Relaxed point defects in Sc2GaS (Cmcm)

Each is one defect in a periodic cell, named by the atoms that it adds and removes. Nearby atoms may have rearranged, and its site needn't be the most stable one. Unless it was free, the lattice is the bulk crystal's, which may come from another functional.

One Sc vacancy (Ga18S18Sc35), relaxed in r2SCAN:
71
Lattice="0 0 11.3066 5.8288 -10.2217 0 23.3153 -20.4434 0" pbc="T T T"
S 25.258 -26.755 0.942
Sc 25.292 -24.206 0.942
Ga 21.369 -21.31 0.942
Sc 19.44 -19.046 0.942
S 15.544 -16.534 0.942
Sc 15.51 -13.984 0.942
Ga 7.775 -11.089 0.942
Ga 11.658 -10.971 0.942
Sc 5.829 -8.837 0.942
Sc 9.704 -8.824 0.942
S 5.829 -6.3 0.942
S 23.315 -24.35 2.82
Sc 19.414 -21.852 2.802
Sc 23.315 -21.829 2.83
Ga 17.487 -19.555 2.839
Ga 21.369 -19.591 2.826
Sc 13.575 -16.692 2.803
Sc 17.487 -16.691 2.832
Sc 9.731 -11.63 2.802
Ga 7.775 -9.369 2.826
Sc 3.911 -6.47 2.803
S 13.671 -14.134 2.889
S 3.816 -3.913 2.889
S 25.257 -26.761 4.718
Sc 25.238 -24.192 4.729
Ga 21.365 -21.306 4.706
Sc 19.433 -19.064 4.717
S 15.545 -16.539 4.718
Sc 11.658 -13.995 4.675
Sc 15.564 -13.97 4.729
Ga 7.779 -11.084 4.706
Ga 11.658 -11.093 4.693
Sc 5.829 -8.846 4.712
Sc 9.712 -8.842 4.717
S 5.829 -6.326 4.704
S 23.315 -24.355 6.596
Sc 19.428 -21.833 6.596
Sc 23.315 -21.826 6.596
Ga 17.487 -19.609 6.596
Ga 21.375 -19.593 6.596
Sc 13.592 -16.704 6.596
Sc 17.487 -16.7 6.596
S 13.589 -14.134 6.596
Sc 9.716 -11.611 6.596
Ga 7.77 -9.371 6.596
Sc 3.895 -6.482 6.596
S 3.898 -3.913 6.596
S 25.257 -26.761 8.473
Sc 25.238 -24.192 8.462
Ga 21.365 -21.306 8.485
Sc 19.433 -19.064 8.474
S 15.545 -16.539 8.473
Sc 11.658 -13.995 8.516
Sc 15.564 -13.97 8.462
Ga 7.779 -11.084 8.485
Ga 11.658 -11.093 8.498
Sc 5.829 -8.846 8.479
Sc 9.712 -8.842 8.474
S 5.829 -6.326 8.487
S 13.671 -14.134 10.302
S 3.816 -3.913 10.302
S 23.315 -24.35 10.371
Sc 19.414 -21.852 10.389
Sc 23.315 -21.829 10.361
Ga 17.487 -19.555 10.352
Ga 21.369 -19.591 10.365
Sc 13.575 -16.692 10.388
Sc 17.487 -16.691 10.359
Sc 9.731 -11.63 10.389
Ga 7.775 -9.369 10.365
Sc 3.911 -6.47 10.388

One Ga vacancy (Ga17S18Sc36), relaxed in r2SCAN:
71
Lattice="0 0 11.3066 5.8288 -10.2217 0 23.3153 -20.4434 0" pbc="T T T"
S 25.257 -26.733 0.942
Sc 25.293 -24.163 0.942
Ga 21.313 -21.302 0.942
Sc 19.411 -19.024 0.942
S 15.545 -16.512 0.942
Sc 11.658 -14.111 0.942
Sc 15.509 -13.942 0.942
Ga 7.832 -11.08 0.942
Sc 5.829 -8.879 0.942
Sc 9.733 -8.802 0.942
S 5.829 -6.372 0.942
S 23.315 -24.347 2.821
Sc 19.32 -21.823 2.762
Sc 23.315 -21.822 2.808
Ga 21.362 -19.585 2.825
Ga 17.487 -19.54 2.819
Sc 13.606 -16.704 2.832
S 13.59 -14.135 2.821
Sc 9.824 -11.601 2.762
Ga 7.782 -9.363 2.825
Sc 3.881 -6.482 2.832
S 3.897 -3.913 2.821
Sc 17.487 -16.701 2.852
S 25.263 -26.744 4.72
Sc 25.279 -24.174 4.691
Ga 21.343 -21.314 4.683
Sc 19.431 -19.051 4.71
S 15.539 -16.522 4.72
Sc 11.658 -13.957 4.687
Sc 15.522 -13.952 4.691
Ga 7.802 -11.092 4.683
Ga 11.658 -11.08 4.708
Sc 5.829 -8.848 4.712
Sc 9.713 -8.829 4.71
S 5.829 -6.317 4.713
S 23.315 -24.347 6.596
Sc 19.429 -21.834 6.596
Sc 23.315 -21.822 6.596
Ga 17.487 -19.59 6.596
Ga 21.364 -19.605 6.596
Sc 13.597 -16.71 6.596
Sc 17.487 -16.696 6.596
S 13.595 -14.137 6.596
Sc 9.716 -11.612 6.596
Ga 7.78 -9.383 6.596
Sc 3.889 -6.488 6.596
S 3.892 -3.916 6.596
S 25.263 -26.744 8.471
Sc 25.279 -24.174 8.5
Ga 21.343 -21.314 8.508
Sc 19.431 -19.051 8.481
S 15.539 -16.522 8.471
Sc 11.658 -13.957 8.504
Sc 15.522 -13.952 8.5
Ga 7.802 -11.092 8.508
Ga 11.658 -11.08 8.483
Sc 5.829 -8.848 8.479
Sc 9.713 -8.829 8.481
S 5.829 -6.317 8.478
Sc 17.487 -16.701 10.339
S 23.315 -24.347 10.37
Sc 19.32 -21.823 10.429
Sc 23.315 -21.822 10.383
Ga 21.362 -19.585 10.366
Ga 17.487 -19.54 10.372
Sc 13.606 -16.704 10.359
S 13.59 -14.135 10.37
Sc 9.824 -11.601 10.429
Ga 7.782 -9.363 10.366
Sc 3.881 -6.482 10.359
S 3.897 -3.913 10.37
